Relaxed structures from a DFT study of one Zn atom on free-standing monolayer 1T-PtS2 with two S vacancies, one in each face and as close as they can be

They can include metastable forms and reference structures, such as a clean host or a free molecule. Learned potentials proposed many of the starting structures, and made any amorphous part.

A slab (Pt16S30Zn), relaxed in r2SCAN+rVV10:
47
Lattice="14.0943 0 0 -7.0471 12.206 0 0 0 16" pbc="T T F"
S -4.556 11.744 6.537
S 0.889 2.504 6.633
S 4.423 2.56 6.638
S -0.869 5.585 6.618
S 2.656 5.577 6.625
S 0.873 8.639 6.569
S 4.427 8.652 6.576
S -0.93 11.724 6.575
S 2.699 11.726 6.586
S 7.969 2.547 6.665
S 11.571 2.464 6.693
S 6.187 5.583 6.658
S 9.691 5.654 6.69
S -2.675 8.651 6.654
S 7.946 8.732 6.687
Pt 7.378 10.926 7.324
Pt 2.649 7.639 7.829
Pt 0.882 10.694 7.796
Pt -0.722 1.406 7.88
Pt 2.574 1.503 7.881
Pt 6.164 1.53 7.879
Pt 9.77 1.511 7.898
Pt -2.61 4.554 7.876
Pt 0.885 4.55 7.857
Pt 4.403 4.566 7.897
Pt 7.951 4.581 7.917
Pt -0.877 7.628 7.853
Pt 6.181 7.643 7.862
Pt -2.653 10.679 7.863
Pt 4.413 10.667 7.875
Pt -4.409 7.689 7.971
S 6.215 9.768 8.944
S 2.615 9.68 9.036
S 4.378 0.501 9.135
S 7.953 0.5 9.081
S 11.583 0.454 9.097
S 2.624 3.526 9.13
S 9.735 3.55 9.149
S -0.85 3.582 9.145
S 6.18 3.552 9.145
S -2.61 6.583 9.127
S 0.888 6.625 9.099
S 4.403 6.634 9.1
S -0.861 9.693 9.055
Zn -5.224 11.556 9.126
S 7.91 6.635 9.165
S -4.073 9.596 9.463

A slab (Pt16S30Zn), relaxed in r2SCAN+rVV10:
47
Lattice="14.0943 0 0 -7.0471 12.206 0 0 0 16" pbc="T T F"
S 0.832 2.378 6.538
S 4.42 2.547 6.637
S 2.63 5.532 6.574
S 0.858 8.636 6.571
S -2.656 8.656 6.619
S 4.445 8.677 6.588
S -4.443 11.72 6.634
S -0.899 11.712 6.626
S 2.645 11.71 6.579
S 11.521 2.508 6.688
S 7.918 2.564 6.659
S -0.904 5.557 6.654
S 6.181 5.626 6.666
S 9.732 5.562 6.691
S 7.907 8.79 6.695
Pt 13.135 0.913 7.323
Pt 2.644 7.616 7.797
Pt 0.881 10.674 7.832
Pt 2.581 1.473 7.88
Pt 6.146 1.525 7.898
Pt 9.696 1.527 7.865
Pt 0.864 4.561 7.862
Pt 4.396 4.569 7.879
Pt 7.932 4.593 7.919
Pt -0.891 7.626 7.854
Pt -4.42 7.666 7.877
Pt 6.182 7.704 7.9
Pt -2.674 10.693 7.858
Pt 4.383 10.691 7.878
Pt -6.201 10.88 7.884
Pt -2.604 4.536 7.971
S 11.553 0.495 8.946
S 2.63 9.622 9.039
S 4.356 0.505 9.13
S 7.934 0.49 9.103
Zn 0.338 1.889 9.124
S 2.614 3.536 9.134
S 6.155 3.572 9.146
S -2.664 6.648 9.127
S 0.905 6.604 9.054
S 4.398 6.633 9.082
S 7.93 6.654 9.15
S -4.382 9.677 9.145
S -0.878 9.656 9.101
S 6.174 9.805 9.099
S 9.689 3.529 9.167
S -0.782 3.868 9.462

A slab (Pt16S30Zn), relaxed in r2SCAN+rVV10:
47
Lattice="14.0943 0 0 -7.0471 12.206 0 0 0 16" pbc="T T F"
S -4.451 11.737 6.437
S -2.639 8.621 6.522
S 4.416 2.588 6.594
S 2.613 5.548 6.609
S 0.889 8.667 6.572
S 7.908 8.697 6.602
S 4.472 8.803 6.648
S -0.866 11.719 6.566
S 0.771 2.457 6.669
S 7.997 2.543 6.677
S -0.886 5.546 6.665
S 9.737 5.509 6.652
S 6.18 5.622 6.651
S 2.701 11.745 6.715
S 11.556 2.374 6.806
Pt 13.468 0.795 7.267
Pt 2.591 1.507 7.71
Pt -2.686 10.694 7.722
Pt -6.202 10.806 7.694
Pt 6.142 1.533 7.843
Pt -4.402 7.63 7.8
Pt -0.88 7.637 7.818
Pt 2.665 7.655 7.801
Pt 0.885 10.695 7.846
Pt 0.858 4.547 7.924
Pt 4.394 4.578 7.874
Pt 7.937 4.583 7.912
Pt 6.196 7.71 7.883
Pt 9.687 1.508 8.028
Pt -2.604 4.552 7.983
Pt 4.469 10.784 7.981
S -4.457 9.725 8.933
S 4.324 0.488 8.997
S -0.934 9.677 9.036
S 7.846 0.502 9.134
S 2.627 3.475 9.093
S 6.15 3.562 9.124
S 4.409 6.65 9.085
S -2.663 6.662 9.073
S 0.919 6.671 9.069
S 7.947 6.65 9.11
S 2.583 9.619 9.113
S 6.259 9.812 9.091
S 9.681 3.581 9.225
Zn 12.715 1.848 9.322
S -0.838 3.975 9.51
S 11.111 0.326 9.563

A slab (Pt16S30Zn), relaxed in r2SCAN+rVV10:
47
Lattice="14.0943 0 0 -7.0471 12.206 0 0 0 16" pbc="T T F"
S 4.514 2.608 6.612
S 0.889 8.653 6.645
S 11.419 2.532 6.675
S 7.946 2.551 6.68
S -0.881 5.577 6.657
S 2.64 5.588 6.673
S 6.18 5.609 6.68
S 9.693 5.598 6.68
S 7.9 8.627 6.675
S -2.66 8.658 6.657
S 4.447 8.707 6.705
S -0.889 11.702 6.674
S 2.715 11.707 6.705
S 0.828 2.446 6.757
S -4.517 11.703 6.756
Pt 6.174 1.534 7.918
Pt 0.871 4.553 7.916
Pt 4.413 4.583 7.917
Pt 7.936 4.584 7.93
Pt 11.457 4.563 7.917
Pt -0.881 7.631 7.887
Pt 2.655 7.646 7.902
Pt 9.678 7.644 7.917
Pt -2.671 10.687 7.916
Pt 0.899 10.686 7.902
Pt 2.642 1.528 7.96
Pt 9.698 1.526 7.953
Pt 6.169 7.639 7.952
Pt 4.453 10.71 8.023
Pt 13.17 1.462 8.06
Pt 7.849 10.678 8.059
S 0.876 6.617 9.139
S -0.88 9.66 9.139
S 4.409 0.513 9.17
S 7.926 0.5 9.175
S 11.436 0.498 9.245
S -0.882 3.576 9.181
S 2.648 3.565 9.17
S 6.173 3.567 9.172
S 9.693 3.568 9.187
S -2.634 6.619 9.15
S 4.395 6.618 9.174
S 7.934 6.614 9.187
S 2.612 9.648 9.165
S -4.394 9.658 9.181
S 6.148 9.658 9.245
Zn 0.901 0.523 9.388

A slab (Pt16S30Zn), relaxed in r2SCAN+rVV10:
47
Lattice="14.0943 0 0 -7.0471 12.206 0 0 0 16" pbc="T T F"
S 1.202 2.743 6.437
S 11.063 2.708 6.49
Zn -0.918 2.114 6.678
S -0.903 5.608 6.775
S 7.85 2.535 6.932
S 4.465 2.568 6.887
S 9.649 5.633 6.927
S 2.681 5.659 6.866
S -2.694 8.645 6.89
S 0.879 8.657 6.875
S -4.587 11.688 6.909
S -0.924 11.709 6.915
S 2.716 11.664 6.907
S 6.173 5.643 6.964
S 4.454 8.701 7.003
S 7.893 8.718 7.066
Pt 2.513 1.518 8.018
Pt 11.446 4.527 8.017
Pt 0.89 4.567 7.972
Pt 9.72 1.526 8.077
Pt -0.899 7.619 8.087
Pt -2.736 10.691 8.117
Pt 0.877 10.685 8.126
Pt 6.124 1.516 8.199
Pt 4.382 4.577 8.153
Pt 7.912 4.577 8.182
Pt 2.641 7.649 8.156
Pt 9.679 7.623 8.2
Pt 6.168 7.669 8.278
Pt 4.438 10.711 8.29
Pt 7.829 10.77 8.306
Pt -0.381 0.937 8.734
S -0.794 3.382 9.195
S 11.574 0.556 9.331
S 2.565 3.53 9.285
S 9.726 3.537 9.335
S -2.6 6.524 9.348
S 0.839 6.548 9.322
S -0.919 9.661 9.348
S 4.226 0.525 9.352
S 7.975 0.507 9.391
S 6.136 3.56 9.428
S 4.37 6.606 9.434
S -4.447 9.702 9.397
S 2.59 9.672 9.406
S 7.94 6.592 9.478
S 6.147 9.719 9.563

A slab (Pt16S30Zn), relaxed in r2SCAN+rVV10:
47
Lattice="14.0943 0 0 -7.0471 12.206 0 0 0 16" pbc="T T F"
S 11.145 2.641 6.537
S -0.84 5.607 6.832
S -2.666 8.694 6.849
Zn 12.297 0.682 6.873
S 7.933 2.549 6.945
S 2.668 5.609 6.898
S 6.183 5.617 6.9
S 9.68 5.66 6.871
S 0.89 8.69 6.854
S 4.445 8.717 6.87
S 7.918 8.662 6.853
S -0.883 11.742 6.918
S 2.69 11.74 6.867
S -4.513 11.79 6.901
S 4.457 2.562 6.962
S 0.856 2.474 7.054
Pt -2.615 4.553 8.027
Pt 2.658 1.575 8.124
Pt 9.723 1.562 8.138
Pt 0.889 4.6 8.135
Pt 7.947 4.614 8.146
Pt -4.416 7.69 8.122
Pt -0.882 7.661 8.081
Pt 2.666 7.675 8.102
Pt 6.184 7.692 8.141
Pt -2.701 10.732 8.101
Pt 0.905 10.712 8.122
Pt 4.493 10.739 8.12
Pt 7.79 10.839 8.115
Pt 6.189 1.548 8.204
Pt 4.421 4.603 8.169
Pt -0.306 1.317 8.675
S -0.875 3.511 9.311
S 9.746 3.592 9.345
S -2.623 6.588 9.307
S 0.881 6.659 9.34
S -0.901 9.693 9.334
S -4.503 9.78 9.304
S 4.372 0.516 9.413
S 8 0.518 9.426
S 2.643 3.591 9.422
S 6.198 3.604 9.43
S 4.414 6.664 9.374
S 7.939 6.659 9.38
S 2.646 9.68 9.363
S 6.182 9.739 9.364
S 11.627 0.498 9.463
